Relaxed point defects in ZnTiN2 (Pna21)

Each is one defect in a periodic cell, named by the atoms that it adds and removes. Nearby atoms may have rearranged, and its site needn't be the most stable one. Unless it was free, the lattice is the bulk crystal's, which may come from another functional.

Zn in place of one N atom (N31Ti16Zn17, charge +1), loosely relaxed in r2SCAN+rVV10:
64
Lattice="-5.6413 -6.5113 5.1726 5.6413 -6.5113 5.1726 -5.6413 6.5113 5.1726" pbc="T T T"
N 0.487 -2.363 2.042
Ti -0.71 -1.256 3.032
N -3.171 -5.59 4.531
N -3.223 -2.493 4.478
N -0.474 -4.101 4.635
N -3.332 0.869 4.63
N 2.341 -5.63 4.651
N -0.428 -0.774 4.855
Ti -2.357 2.431 5.15
Ti 0.487 -5.685 5.168
Ti 3.327 -4.073 5.188
Ti -2.315 -4.035 5.19
Zn -5.147 -2.388 5.198
Ti -5.174 0.839 5.178
Zn -5.144 4.092 5.153
Zn 0.56 -2.508 5.306
Zn -2.434 -0.798 5.295
Zn -5.466 -6.298 6.449
N 0.461 -8.807 7.142
N 0.407 -5.744 7.088
N -2.43 -4.021 7.122
N 3.289 -4.042 7.124
N -5.238 0.74 7.1
N -2.497 2.52 7.059
N 3.321 -7.391 7.241
N -2.378 -7.334 7.207
N -5.144 -2.436 7.219
N 0.539 -2.445 7.299
N -2.377 -0.872 7.289
Ti 2.285 -8.936 7.729
Ti -0.509 -7.274 7.747
Ti -0.495 -0.88 7.727
Ti -3.324 -8.919 7.769
Zn -3.346 -5.677 7.81
Zn 2.332 -5.713 7.772
Zn -6.082 -4.131 7.784
Zn -0.501 -4.091 7.797
Ti -3.309 -2.455 7.795
Ti -6.089 -0.843 7.756
Zn -3.326 0.828 7.806
Zn -6.107 2.415 7.766
N -0.53 -10.457 9.678
N -3.231 -9.039 9.69
N -0.404 -7.226 9.665
N -8.841 -2.489 9.688
N -3.217 -2.493 9.71
N -6.04 -0.735 9.665
N -0.359 -0.671 9.703
N -3.354 -5.656 9.837
N -6.121 -4.172 9.818
N -0.495 -4.102 9.82
Zn -2.323 -7.348 10.317
Ti -2.344 -4.063 10.33
Zn -5.16 -2.431 10.298
Zn -7.966 -0.783 10.35
Zn -2.301 -0.801 10.356
Ti -5.157 -5.684 10.502
N -2.383 -3.943 12.238
N -2.278 -7.431 12.346
N -5.195 -5.699 12.511
Zn -3.056 -5.703 12.812
Zn -6.259 -3.87 12.79
Ti -3.251 -8.98 12.949
Ti -5.039 -5.426 14.547

Zn in place of one N atom (N31Ti16Zn17, charge +3), loosely relaxed in r2SCAN+rVV10:
64
Lattice="-5.6413 -6.5113 5.1726 5.6413 -6.5113 5.1726 -5.6413 6.5113 5.1726" pbc="T T T"
N -2.221 -0.806 2.043
N 0.446 -2.264 2.053
Ti -0.441 -0.711 2.628
N -3.215 -2.505 4.496
N 2.312 -5.658 4.633
N -0.496 -4.139 4.61
N -0.374 -0.684 4.576
N -3.351 0.874 4.625
N -3.378 -5.65 4.671
Ti -2.328 -4.076 5.111
Zn 0.504 -2.476 5.129
Zn -2.379 -0.79 5.139
Ti 0.463 -5.717 5.163
Ti 3.288 -4.109 5.192
Zn -5.149 -2.424 5.159
Ti -5.193 0.819 5.187
Ti -2.404 2.425 5.204
Zn -5.204 4.09 5.174
Zn -4.585 -5.026 6.615
N 0.387 -5.792 7.088
N -2.575 -4.13 7.064
N 3.19 -4.017 7.117
N 0.464 -2.51 7.146
N -5.273 0.734 7.105
N -2.503 2.48 7.117
N 0.557 -8.9 7.214
N -2.284 -7.438 7.221
N -5.19 -2.488 7.21
N -2.453 -0.953 7.153
Ti -0.599 -1.01 7.57
Ti -3.328 -8.95 7.776
Ti 2.397 -8.894 7.763
Ti -0.43 -7.365 7.772
Zn 2.295 -5.704 7.772
Zn -0.505 -4.134 7.771
Ti -3.36 -2.495 7.788
Ti -6.117 -0.852 7.763
Zn -3.349 0.758 7.782
Zn -6.074 2.471 7.757
Zn -6.325 -3.953 7.965
Zn -2.883 -5.83 8.109
N -0.484 -0.85 9.473
N -3.217 -9.048 9.68
N -0.415 -7.264 9.693
N -8.913 -2.519 9.71
N -3.226 -2.508 9.701
N -6.072 -0.768 9.673
N -0.495 -10.631 9.797
N -0.535 -4.126 9.795
N -6.144 -4.141 9.914
N -3.308 -5.662 9.986
Zn -2.316 -0.801 10.336
Zn -2.302 -7.416 10.424
Ti -2.337 -4.035 10.417
Zn -5.137 -2.414 10.365
Zn -7.999 -0.829 10.363
Ti -5.158 -5.666 10.485
N -2.376 -3.959 12.334
N -2.329 -7.441 12.432
N -5.259 -5.779 12.509
Zn -3.123 -5.703 12.858
Zn -6.249 -3.907 12.854
Ti -3.356 -8.98 12.964
Ti -5.225 -5.715 14.532

Zn in place of one N atom (N31Ti16Zn17, charge +5), loosely relaxed in r2SCAN+rVV10:
64
Lattice="-5.6413 -6.5113 5.1726 5.6413 -6.5113 5.1726 -5.6413 6.5113 5.1726" pbc="T T T"
N 0.44 -2.325 2.067
N -2.243 -0.851 2.061
Ti -0.48 -0.813 2.625
N -3.219 -2.535 4.494
N -0.39 -0.722 4.537
N -3.268 -5.693 4.589
N -0.447 -4.151 4.603
N -3.365 0.834 4.643
N 2.355 -5.67 4.658
Zn -5.163 -2.249 5.002
Ti -2.267 -4.102 5.06
Zn 0.519 -2.483 5.137
Ti 0.495 -5.74 5.152
Ti 3.324 -4.135 5.234
Zn -2.37 -0.822 5.165
Ti -5.212 0.832 5.178
Ti -2.418 2.377 5.231
Zn -5.178 4.038 5.194
Zn -4.618 -4.238 6.347
N -2.656 -4.087 7.023
N 0.376 -5.805 7.071
N 3.171 -4.049 7.149
N 0.435 -2.5 7.15
N -5.262 0.724 7.099
N -2.477 2.461 7.149
N -2.365 -7.426 7.203
N -5.179 -2.477 7.203
N -2.427 -0.937 7.187
N 0.52 -8.915 7.255
Ti -0.49 -7.358 7.728
Ti -0.599 -1.021 7.678
Ti -3.329 -8.978 7.804
Ti 2.374 -8.939 7.755
Zn 2.276 -5.742 7.795
Zn -0.466 -4.15 7.772
Ti -6.125 -0.831 7.76
Zn -3.351 0.764 7.805
Zn -6.089 2.432 7.754
Ti -3.337 -2.441 7.854
Zn -2.933 -5.767 7.992
Zn -6.456 -3.731 8.09
N -0.499 -7.197 9.645
N -0.409 -0.834 9.59
N -3.189 -9.093 9.703
N -8.894 -2.567 9.702
N -3.218 -2.509 9.746
N -6.047 -0.799 9.669
N -0.56 -4.124 9.779
N -3.378 -5.675 9.882
N -6.136 -4.188 9.933
N -0.36 -10.688 10.029
Zn -2.361 -7.405 10.397
Ti -2.361 -4.074 10.404
Zn -5.127 -2.427 10.401
Zn -7.978 -0.877 10.35
Zn -2.291 -0.812 10.358
Ti -5.171 -5.731 10.498
N -2.383 -3.992 12.317
N -2.322 -7.481 12.404
N -5.253 -5.81 12.542
Zn -3.093 -5.742 12.834
Zn -6.216 -3.979 12.775
Ti -3.383 -8.99 12.962
Ti -5.113 -5.74 14.549

Zn in place of one N atom (N31Ti16Zn17, charge -1), loosely relaxed in r2SCAN+rVV10:
64
Lattice="-5.6413 -6.5113 5.1726 5.6413 -6.5113 5.1726 -5.6413 6.5113 5.1726" pbc="T T T"
N 0.505 -2.396 2.014
Ti -0.696 -1.189 2.903
N -3.256 -5.646 4.53
N -3.273 -2.543 4.534
N -3.329 0.876 4.624
N 2.342 -5.644 4.653
N -0.512 -4.163 4.654
N -0.457 -0.829 4.826
Ti 0.49 -5.7 5.196
Ti -2.363 -4.092 5.195
Ti 3.34 -4.103 5.193
Zn -5.189 -2.456 5.203
Zn 0.541 -2.543 5.215
Zn -2.449 -0.833 5.224
Ti -5.168 0.831 5.195
Ti -2.378 2.448 5.184
Zn -5.179 4.139 5.154
Zn -5.371 -5.947 6.692
N 0.424 -5.749 7.112
N -2.358 -3.978 7.117
N 3.379 -4.043 7.135
N -5.253 0.782 7.116
N -2.495 2.536 7.087
N 0.469 -8.813 7.198
N 3.268 -7.393 7.211
N -2.38 -7.282 7.245
N 0.625 -2.507 7.201
N -5.153 -2.331 7.213
N -2.441 -0.857 7.22
Ti -0.502 -0.929 7.484
Ti 2.32 -8.953 7.785
Ti -3.325 -8.892 7.769
Ti -0.502 -7.275 7.771
Zn 2.365 -5.692 7.765
Zn -0.451 -4.066 7.804
Ti -3.31 -2.439 7.775
Ti -6.107 -0.791 7.785
Zn -3.33 0.83 7.805
Zn -6.134 2.459 7.799
Zn -3.326 -5.569 7.898
Zn -6.002 -3.992 7.929
N -0.466 -0.905 9.384
N -0.533 -10.554 9.664
N -3.203 -9.047 9.683
N -0.395 -7.246 9.689
N -8.86 -2.491 9.693
N -3.223 -2.496 9.691
N -6.059 -0.735 9.708
N -0.479 -4.126 9.819
N -3.299 -5.643 9.908
N -6.134 -4.094 9.934
Zn -2.313 -7.359 10.336
Zn -2.207 -0.798 10.349
Ti -5.156 -5.673 10.4
Ti -2.321 -4.04 10.353
Zn -5.109 -2.379 10.367
Zn -8.003 -0.792 10.384
N -2.397 -3.962 12.256
N -2.285 -7.415 12.358
N -5.222 -5.75 12.43
Zn -3.136 -5.703 12.797
Zn -6.219 -3.919 12.768
Ti -3.219 -8.993 12.941
Ti -5.141 -5.615 14.573

Zn in place of one N atom (N31Ti16Zn17, charge -3), loosely relaxed in r2SCAN+rVV10:
64
Lattice="-5.6413 -6.5113 5.1726 5.6413 -6.5113 5.1726 -5.6413 6.5113 5.1726" pbc="T T T"
N 0.508 -2.523 2.037
Ti -0.667 -1.151 2.759
N -3.268 -5.644 4.505
N 2.36 -5.627 4.637
N -0.5 -4.177 4.648
N -3.257 -2.567 4.569
N -3.314 0.878 4.628
N -0.478 -0.88 4.651
Ti -5.173 -5.707 4.868
Ti 0.514 -5.693 5.208
Ti -2.356 -4.123 5.209
Ti 3.358 -4.089 5.203
Zn -5.189 -2.504 5.191
Zn 0.53 -2.515 5.178
Zn -2.404 -0.835 5.188
Ti -5.149 0.818 5.183
Ti -2.397 2.492 5.206
Zn -5.194 4.155 5.205
N 0.457 -5.754 7.119
N -2.32 -3.989 7.125
N 3.183 -3.945 7.125
N -5.23 0.756 7.099
N -2.474 2.538 7.116
N 0.488 -8.916 7.219
N 3.162 -7.465 7.206
N -2.218 -7.389 7.191
Zn -5.323 -5.736 7.212
N 0.541 -2.416 7.181
N -5.167 -2.295 7.201
N -2.412 -0.868 7.201
Ti -0.486 -0.807 7.526
Ti -3.309 -2.456 7.746
Ti 2.305 -9.027 7.805
Ti -3.317 -8.894 7.767
Ti -0.417 -7.334 7.776
Zn -3.122 -5.716 7.844
Zn 2.42 -5.704 7.769
Zn -0.408 -4.051 7.795
Ti -6.132 -0.776 7.784
Zn -3.309 0.826 7.786
Zn -6.158 2.388 7.795
Zn -6.265 -3.801 7.951
N -0.432 -0.81 9.446
N -0.514 -10.607 9.644
N -3.19 -9.031 9.685
N -0.376 -7.268 9.699
N -3.208 -2.484 9.656
N -8.912 -2.448 9.722
N -6.017 -0.726 9.709
N -0.445 -4.118 9.811
Ti -5.173 -5.664 9.904
N -3.197 -5.623 9.861
N -6.203 -3.977 9.941
Ti -2.3 -4.045 10.341
Zn -2.304 -7.344 10.363
Zn -5.085 -2.386 10.39
Zn -7.974 -0.774 10.352
Zn -2.228 -0.778 10.376
N -5.275 -5.776 12.06
N -2.41 -4.022 12.256
N -2.323 -7.353 12.376
Zn -3.403 -5.703 12.8
Zn -6.143 -4.116 12.782
Ti -3.3 -8.896 12.966

Zn in place of one N atom (N31Ti16Zn17, charge +2, atomic moments summing to 0.8 μB), loosely relaxed in r2SCAN+rVV10:
64
Lattice="-5.6413 -6.5113 5.1726 5.6413 -6.5113 5.1726 -5.6413 6.5113 5.1726" pbc="T T T"
Zn -0.13 -0.157 1.61
N 0.423 -2.249 2.116
N -2.156 -0.881 2.093
Ti -1 -1.893 3.455
N -3.026 -2.401 4.303
N -0.511 -3.886 4.482
N -3.188 -5.56 4.554
N -3.312 0.911 4.591
N 2.316 -5.597 4.659
N -0.423 -0.801 4.841
Ti 0.459 -5.581 5.101
Ti -5.146 0.831 5.128
Ti 3.367 -4.059 5.202
Ti -2.337 -3.997 5.177
Zn -5.1 -2.37 5.157
Ti -2.337 2.46 5.166
Zn -5.125 4.077 5.154
Zn 0.709 -2.489 5.391
Zn -2.477 -0.701 5.357
N 0.423 -5.699 7.012
N 0.396 -8.789 7.117
N -2.439 -3.993 7.106
N 3.33 -4.023 7.125
N -5.177 0.689 7.052
N -2.503 2.56 7.082
N -2.405 -7.289 7.219
N -5.121 -2.443 7.189
N 0.569 -2.45 7.331
N -2.389 -0.873 7.312
Ti 2.256 -8.882 7.517
Zn -6.044 2.337 7.55
Ti -0.529 -7.224 7.697
Zn 2.384 -5.72 7.737
Zn -3.52 -5.649 7.734
Zn -5.991 -4.235 7.736
Ti -6.078 -0.851 7.74
Ti -0.496 -0.893 7.707
Ti -3.344 -8.87 7.781
Zn -0.506 -4.089 7.789
Ti -3.321 -2.456 7.831
Zn -3.299 0.856 7.811
N -0.366 -7.235 9.616
N -0.461 -10.497 9.736
N -3.161 -9.017 9.698
N -8.825 -2.461 9.706
N -6.036 -0.665 9.652
N -0.391 -0.729 9.701
N -3.368 -5.651 9.822
N -6.115 -4.175 9.823
N -0.481 -4.11 9.813
N -3.249 -2.491 9.77
Zn -2.284 -7.301 10.305
Ti -2.348 -4.082 10.303
Zn -5.224 -2.412 10.265
Zn -2.332 -0.778 10.315
Zn -7.968 -0.752 10.367
Ti -5.156 -5.679 10.514
N -2.368 -3.932 12.212
N -2.264 -7.398 12.345
N -5.183 -5.679 12.574
Zn -3.083 -5.674 12.843
Zn -6.25 -3.882 12.852
Ti -3.207 -8.966 12.964
Ti -5.08 -5.549 14.64

Zn in place of one N atom (N31Ti16Zn17, charge +4, atomic moments summing to 0.6 μB), loosely relaxed in r2SCAN+rVV10:
64
Lattice="-5.6413 -6.5113 5.1726 5.6413 -6.5113 5.1726 -5.6413 6.5113 5.1726" pbc="T T T"
N 0.447 -2.293 2.065
N -2.22 -0.818 2.05
Ti -0.445 -0.742 2.624
N -3.199 -2.514 4.478
N -3.283 -5.688 4.592
N -0.474 -4.148 4.604
N -0.379 -0.701 4.556
N -3.355 0.855 4.639
N 2.339 -5.664 4.652
Ti -2.304 -4.093 5.084
Zn 0.511 -2.483 5.132
Zn -5.132 -2.333 5.066
Zn -2.366 -0.805 5.148
Ti 0.48 -5.732 5.151
Ti 3.317 -4.125 5.214
Ti -5.2 0.822 5.184
Ti -2.419 2.399 5.247
Zn -5.183 4.056 5.191
Zn -4.724 -4.494 6.508
N -2.612 -4.101 7.039
N 0.38 -5.8 7.074
N 3.158 -4.032 7.13
N 0.441 -2.506 7.147
N -5.268 0.721 7.105
N 0.537 -8.898 7.247
N -2.33 -7.434 7.209
N -5.185 -2.539 7.207
N -2.441 -0.941 7.168
N -2.479 2.467 7.164
Ti -0.6 -1.013 7.625
Ti 2.396 -8.911 7.746
Ti -6.114 -0.861 7.747
Ti -3.328 -8.963 7.8
Ti -0.47 -7.352 7.758
Zn 2.279 -5.727 7.787
Zn -0.498 -4.149 7.766
Ti -3.339 -2.469 7.818
Zn -3.353 0.758 7.802
Zn -6.085 2.452 7.753
Zn -3.025 -5.803 7.976
Zn -6.468 -3.814 8.099
N -0.431 -0.849 9.531
N -3.196 -9.074 9.7
N -0.451 -7.238 9.679
N -8.896 -2.549 9.706
N -3.216 -2.507 9.721
N -6.048 -0.793 9.654
N -0.539 -4.13 9.783
N -3.354 -5.67 9.898
N -0.385 -10.681 9.968
N -6.147 -4.157 9.968
Zn -2.29 -0.806 10.348
Zn -2.336 -7.396 10.394
Ti -2.347 -4.064 10.388
Zn -5.123 -2.415 10.393
Zn -7.972 -0.861 10.355
Ti -5.16 -5.703 10.494
N -2.377 -3.975 12.3
N -2.317 -7.469 12.406
N -5.247 -5.797 12.529
Zn -3.088 -5.724 12.84
Zn -6.21 -3.957 12.805
Ti -3.381 -8.981 12.962
Ti -5.132 -5.744 14.548

Zn in place of one N atom (N31Ti16Zn17, charge -2, atomic moments summing to 0.7 μB), loosely relaxed in r2SCAN+rVV10:
64
Lattice="-5.6413 -6.5113 5.1726 5.6413 -6.5113 5.1726 -5.6413 6.5113 5.1726" pbc="T T T"
N 0.511 -2.518 2.029
Ti -0.622 -1.146 2.765
N -3.278 -5.648 4.527
N 2.344 -5.629 4.632
N -0.51 -4.167 4.647
N -3.261 -2.557 4.551
N -3.323 0.88 4.624
N -0.472 -0.867 4.667
Ti -5.183 -5.705 4.786
Ti 0.5 -5.692 5.204
Ti -2.364 -4.111 5.195
Ti 3.332 -4.081 5.184
Zn -5.193 -2.499 5.186
Zn 0.527 -2.518 5.184
Zn -2.413 -0.83 5.183
Ti -5.16 0.822 5.18
Ti -2.4 2.483 5.205
Zn -5.19 4.149 5.188
N 0.437 -5.755 7.116
N -2.353 -3.999 7.117
N 3.232 -3.976 7.116
N -5.238 0.759 7.096
N -2.471 2.533 7.114
N 0.502 -8.91 7.221
N -2.238 -7.384 7.196
N 3.213 -7.421 7.198
Zn -5.247 -5.732 7.174
N 0.548 -2.435 7.183
N -5.165 -2.29 7.199
N -2.415 -0.87 7.196
Ti -0.493 -0.832 7.517
Ti -3.316 -2.449 7.749
Ti 2.328 -8.988 7.789
Ti -3.315 -8.905 7.767
Ti -0.421 -7.339 7.773
Zn 2.386 -5.697 7.767
Zn -0.429 -4.053 7.792
Ti -6.134 -0.773 7.786
Zn -3.319 0.822 7.78
Zn -6.155 2.392 7.794
Zn -3.033 -5.711 7.903
Zn -6.221 -3.803 7.955
N -0.448 -0.816 9.438
N -0.534 -10.604 9.652
N -3.202 -9.022 9.684
N -0.386 -7.266 9.694
N -8.909 -2.462 9.706
N -3.214 -2.484 9.663
N -6.03 -0.729 9.71
N -0.464 -4.115 9.81
N -3.221 -5.628 9.886
N -6.2 -3.996 9.943
Ti -5.171 -5.667 10.002
Zn -2.304 -7.353 10.375
Ti -2.307 -4.034 10.354
Zn -5.095 -2.384 10.391
Zn -7.983 -0.788 10.35
Zn -2.25 -0.781 10.359
N -5.265 -5.782 12.106
N -2.411 -4.01 12.264
N -2.327 -7.366 12.384
Zn -3.371 -5.703 12.808
Zn -6.144 -4.102 12.783
Ti -3.288 -8.927 12.952

Ti in place of one N atom (N31Ti17Zn16, charge +1, atomic moments summing to 1.6 μB), loosely relaxed in r2SCAN+rVV10:
64
Lattice="-5.6413 -6.5113 5.1726 5.6413 -6.5113 5.1726 -5.6413 6.5113 5.1726" pbc="T T T"
N 0.495 -2.258 2.073
N -2.208 -0.782 2.074
Ti -0.371 -0.638 2.664
N -3.239 -2.501 4.496
N -0.386 -4.145 4.586
N -0.393 -0.746 4.609
N -3.341 0.895 4.635
N -3.376 -5.588 4.687
N 2.381 -5.634 4.658
Ti 0.516 -5.715 5.149
Ti -2.246 -4.052 5.063
Zn 0.563 -2.476 5.142
Zn -5.179 -2.267 5.055
Zn -2.371 -0.789 5.14
Ti -5.174 0.861 5.212
Ti -2.403 2.462 5.224
Zn -5.199 4.126 5.208
Ti 3.366 -4.101 5.256
Ti -4.549 -4.475 6.283
N -2.555 -4.058 7.024
N 0.386 -5.738 7.072
N -2.461 -0.922 7.15
N -5.248 0.704 7.125
N -2.464 2.495 7.143
N 0.546 -8.833 7.247
N -2.292 -7.399 7.237
N 3.156 -3.984 7.172
N -5.162 -2.607 7.174
N 0.494 -2.516 7.153
N -7.927 -0.907 7.268
Ti -0.57 -0.98 7.484
Zn -6.022 2.487 7.747
Ti -3.296 -8.929 7.796
Ti 2.412 -8.859 7.756
Ti -0.465 -7.282 7.764
Zn 2.285 -5.698 7.777
Zn -0.569 -4.102 7.774
Ti -3.306 -2.465 7.843
Ti -6.077 -0.915 7.757
Zn -3.317 0.777 7.806
Zn -3.37 -5.887 8.002
Zn -6.327 -4.227 7.99
N -0.519 -0.938 9.421
N -3.143 -9.049 9.712
N -0.443 -7.174 9.688
N -8.905 -2.474 9.745
N -6.054 -0.77 9.666
N -0.51 -4.105 9.816
N -3.225 -2.501 9.77
N -0.398 -10.624 9.859
N -3.281 -5.638 9.988
N -6.163 -4.103 9.972
Zn -2.318 -7.363 10.424
Ti -2.316 -4.038 10.434
Zn -5.144 -2.406 10.389
Zn -7.995 -0.775 10.383
Zn -2.263 -0.797 10.377
Ti -5.146 -5.653 10.453
N -2.342 -3.938 12.364
N -5.218 -5.752 12.479
Zn -3.111 -5.683 12.868
Zn -6.192 -3.9 12.86
Ti -3.343 -8.95 12.994
Ti -5.228 -5.797 14.508

Ti in place of one N atom (N31Ti17Zn16, charge +3, atomic moments summing to 1.7 μB), loosely relaxed in r2SCAN+rVV10:
64
Lattice="-5.6413 -6.5113 5.1726 5.6413 -6.5113 5.1726 -5.6413 6.5113 5.1726" pbc="T T T"
N 0.472 -2.252 2.077
N -2.215 -0.802 2.091
Ti -0.435 -0.728 2.722
N -3.24 -2.535 4.527
N -0.384 -4.139 4.57
N -3.346 0.893 4.635
N -3.38 -5.588 4.713
N 2.386 -5.639 4.657
N -0.377 -0.703 4.678
Zn -5.201 -2.239 5.006
Ti 0.523 -5.721 5.14
Ti -2.209 -4.066 5.071
Zn 0.579 -2.487 5.144
Ti 3.358 -4.097 5.237
Zn -2.406 -0.786 5.151
Ti -5.182 0.865 5.209
Ti -2.407 2.456 5.227
Zn -5.187 4.121 5.197
Ti -4.537 -4.382 6.24
N -2.555 -4.058 7.047
N 0.39 -5.746 7.058
N -5.25 0.692 7.124
N -2.48 2.501 7.143
N -2.327 -7.381 7.232
N 3.202 -4.006 7.155
N -5.143 -2.606 7.163
N 0.484 -2.53 7.153
N -2.444 -0.924 7.16
N 0.536 -8.842 7.262
Ti -0.571 -1.008 7.478
Ti -0.482 -7.279 7.745
Zn -6.031 2.467 7.728
Ti -3.304 -8.926 7.799
Ti 2.392 -8.886 7.775
Zn 2.281 -5.694 7.779
Zn -0.554 -4.127 7.789
Ti -6.083 -0.915 7.757
Zn -3.321 0.781 7.806
Ti -3.301 -2.455 7.858
Zn -3.313 -5.829 7.98
Zn -6.312 -4.215 8.021
N -0.486 -0.896 9.412
N -3.148 -9.042 9.709
N -0.465 -7.152 9.667
N -8.905 -2.486 9.725
N -6.054 -0.771 9.662
N -0.514 -4.09 9.821
N -3.213 -2.482 9.779
N -0.391 -10.641 9.856
N -3.304 -5.624 9.96
N -6.155 -4.104 9.981
Zn -2.331 -7.347 10.412
Ti -2.32 -4.03 10.433
Zn -5.138 -2.399 10.397
Zn -7.991 -0.797 10.377
Zn -2.26 -0.789 10.382
Ti -5.14 -5.635 10.474
N -2.29 -7.438 12.43
N -2.355 -3.947 12.363
N -5.214 -5.765 12.492
Zn -3.066 -5.7 12.87
Zn -6.22 -3.895 12.857
Ti -3.335 -8.971 12.979
Ti -5.211 -5.792 14.477

Ti in place of one N atom (N31Ti17Zn16, charge +5), loosely relaxed in r2SCAN+rVV10:
64
Lattice="-5.6413 -6.5113 5.1726 5.6413 -6.5113 5.1726 -5.6413 6.5113 5.1726" pbc="T T T"
N 0.463 -2.251 2.089
N -2.18 -0.777 2.08
Ti -0.43 -0.732 2.733
N -3.203 -2.519 4.458
N -0.406 -4.132 4.575
N -3.374 0.864 4.637
N -3.408 -5.572 4.699
N 2.398 -5.637 4.672
N -0.393 -0.714 4.687
Ti -2.224 -4.063 5.02
Ti 0.526 -5.71 5.127
Zn 0.577 -2.49 5.14
Zn -2.431 -0.801 5.172
Ti -5.195 0.812 5.214
Ti -2.475 2.446 5.233
Zn -5.194 4.129 5.206
Ti 3.353 -4.101 5.28
Ti -4.663 -4.149 6.302
N 0.396 -5.734 7.041
N -2.758 -4.051 6.975
N 0.495 -2.53 7.148
N -5.254 0.665 7.143
N -2.544 2.494 7.145
N -2.388 -7.35 7.229
N 3.25 -4.023 7.208
N -2.442 -0.946 7.184
N 0.522 -8.841 7.341
N -5.102 -2.65 7.338
Ti -0.559 -1.011 7.462
Ti 2.44 -8.88 7.699
Ti -0.533 -7.24 7.703
Zn -6.001 2.455 7.728
Ti -3.319 -8.922 7.823
Zn 2.283 -5.709 7.785
Zn -0.399 -4.131 7.844
Ti -6.095 -0.908 7.785
Zn -3.326 0.771 7.826
Zn -3.266 -5.769 7.985
Ti -3.254 -2.433 7.968
Zn -6.335 -4.242 8.187
N -0.433 -0.855 9.401
Zn 0.45 -8.862 9.61
N -0.478 -7.18 9.626
N -3.142 -9.062 9.732
N -8.92 -2.481 9.721
N -6.073 -0.762 9.689
N -0.501 -4.105 9.829
N -3.176 -2.479 9.873
N -0.353 -10.667 10.027
N -3.292 -5.637 9.952
N -6.169 -4.095 10.133
Zn -2.312 -7.369 10.412
Zn -5.117 -2.358 10.402
Zn -8.031 -0.785 10.38
Zn -2.204 -0.755 10.378
Ti -5.119 -5.669 10.463
Ti -2.294 -4.065 10.465
N -2.28 -7.443 12.431
N -2.326 -3.973 12.381
N -5.205 -5.763 12.471
Zn -6.235 -3.948 12.464
Zn -3.062 -5.715 12.864
Ti -3.32 -8.969 12.985
Ti -5.199 -5.739 14.43

Ti in place of one N atom (N31Ti17Zn16, charge +7), loosely relaxed in r2SCAN+rVV10:
64
Lattice="-5.6413 -6.5113 5.1726 5.6413 -6.5113 5.1726 -5.6413 6.5113 5.1726" pbc="T T T"
N 0.461 -2.267 2.065
N -2.256 -0.785 2.151
Ti -0.475 -0.807 2.713
Ti -2.141 -4.152 4.182
N -0.318 -4.114 4.502
N -3.312 -2.623 4.494
N -0.423 -0.76 4.611
N 2.423 -5.636 4.682
N -3.362 -5.528 4.749
N -3.36 0.782 4.656
Ti 0.546 -5.682 5.149
Ti -5.195 0.776 5.146
Zn 0.576 -2.485 5.178
Zn -2.441 -0.898 5.235
Ti -2.469 2.386 5.17
Zn -5.168 4.069 5.181
Ti 3.377 -4.11 5.305
Ti -4.102 -3.66 6.013
N 0.36 -5.67 7.055
N -5.198 0.636 7.072
N -2.554 2.474 7.087
N -2.462 -7.309 7.213
N 3.217 -4.046 7.227
N 0.467 -2.488 7.177
N -7.897 -0.99 7.248
N 0.404 -8.848 7.323
N -2.672 -3.939 7.29
N -2.442 -1.012 7.287
Ti 2.322 -8.852 7.393
N -4.981 -2.525 7.371
N -7.953 2.447 7.38
Ti -0.587 -7.184 7.639
Zn -5.772 2.411 7.625
Ti -0.584 -1.023 7.665
Ti -3.312 -8.935 7.805
Zn 2.228 -5.685 7.829
Zn -0.6 -4.064 7.751
Ti -6.066 -0.875 7.779
Zn -3.296 0.75 7.821
Zn -6.336 -3.806 8.038
Zn -3.02 -5.686 8.069
Ti -3.262 -2.39 8.272
Zn 0.262 -8.922 9.407
N -0.534 -7.175 9.553
N -0.412 -0.821 9.584
N -3.134 -9.103 9.703
N -8.893 -2.502 9.721
N -6.061 -0.731 9.698
N -0.544 -4.124 9.834
N -3.361 -5.684 10.011
N -6.146 -4.184 9.985
N -0.264 -10.664 10.288
N -3.208 -2.522 10.289
Zn -2.312 -7.441 10.409
Zn -5.258 -2.393 10.397
Zn -8.041 -0.771 10.365
Zn -2.197 -0.708 10.447
Ti -5.189 -5.748 10.508
Ti -2.269 -4.174 10.569
Zn -6.274 -4.009 12.432
N -5.273 -5.768 12.554
Zn -3.24 -5.878 12.71
Ti -3.353 -8.988 12.989
Ti -5.18 -5.684 14.592

Ti in place of one N atom (N31Ti17Zn16, charge -1), loosely relaxed in r2SCAN+rVV10:
64
Lattice="-5.6413 -6.5113 5.1726 5.6413 -6.5113 5.1726 -5.6413 6.5113 5.1726" pbc="T T T"
N 0.518 -2.262 2.062
N -2.205 -0.786 2.073
Ti -0.325 -0.561 2.634
N -3.227 -2.502 4.494
N -0.388 -4.15 4.586
N -0.412 -0.772 4.605
N -3.337 0.903 4.632
N -3.382 -5.58 4.687
N 2.376 -5.636 4.662
Ti -2.253 -4.061 5.082
Zn 0.545 -2.465 5.135
Zn -5.164 -2.292 5.072
Zn -2.358 -0.79 5.133
Ti 0.513 -5.713 5.16
Ti -5.169 0.86 5.213
Ti -2.419 2.481 5.24
Zn -5.207 4.16 5.206
Ti 3.371 -4.102 5.261
Ti -4.576 -4.524 6.318
N -2.558 -4.076 7.031
N 0.402 -5.734 7.083
N 0.501 -2.519 7.149
N -2.483 -0.931 7.137
N -5.246 0.717 7.122
N -2.231 -7.422 7.223
N 3.15 -3.97 7.174
N -5.214 -2.609 7.152
N -2.475 2.492 7.161
N 0.563 -8.842 7.253
N -7.927 -0.893 7.277
Ti -0.573 -0.964 7.444
Zn -6.014 2.511 7.748
Ti -3.293 -8.91 7.797
Ti 2.433 -8.857 7.757
Ti -0.433 -7.289 7.778
Zn 2.308 -5.7 7.773
Zn -0.575 -4.093 7.771
Ti -3.34 -2.48 7.833
Ti -6.063 -0.92 7.752
Zn -3.317 0.763 7.81
Zn -3.392 -5.935 8.004
Zn -6.339 -4.299 8.024
N -0.554 -0.969 9.377
N -3.147 -9.047 9.72
N -0.43 -7.185 9.707
N -8.907 -2.454 9.748
N -6.05 -0.761 9.673
N -0.411 -10.609 9.846
N -0.496 -4.105 9.811
N -3.232 -2.51 9.766
N -3.252 -5.641 10.002
N -6.191 -4.061 10.02
Zn -2.313 -7.368 10.435
Ti -5.15 -5.639 10.399
Ti -2.307 -4.038 10.426
Zn -5.141 -2.39 10.389
Zn -7.997 -0.751 10.382
Zn -2.245 -0.797 10.385
N -2.331 -3.941 12.357
N -5.228 -5.761 12.463
Zn -6.181 -3.917 12.836
Zn -3.144 -5.672 12.867
Ti -3.344 -8.937 12.991
Ti -5.248 -5.79 14.536
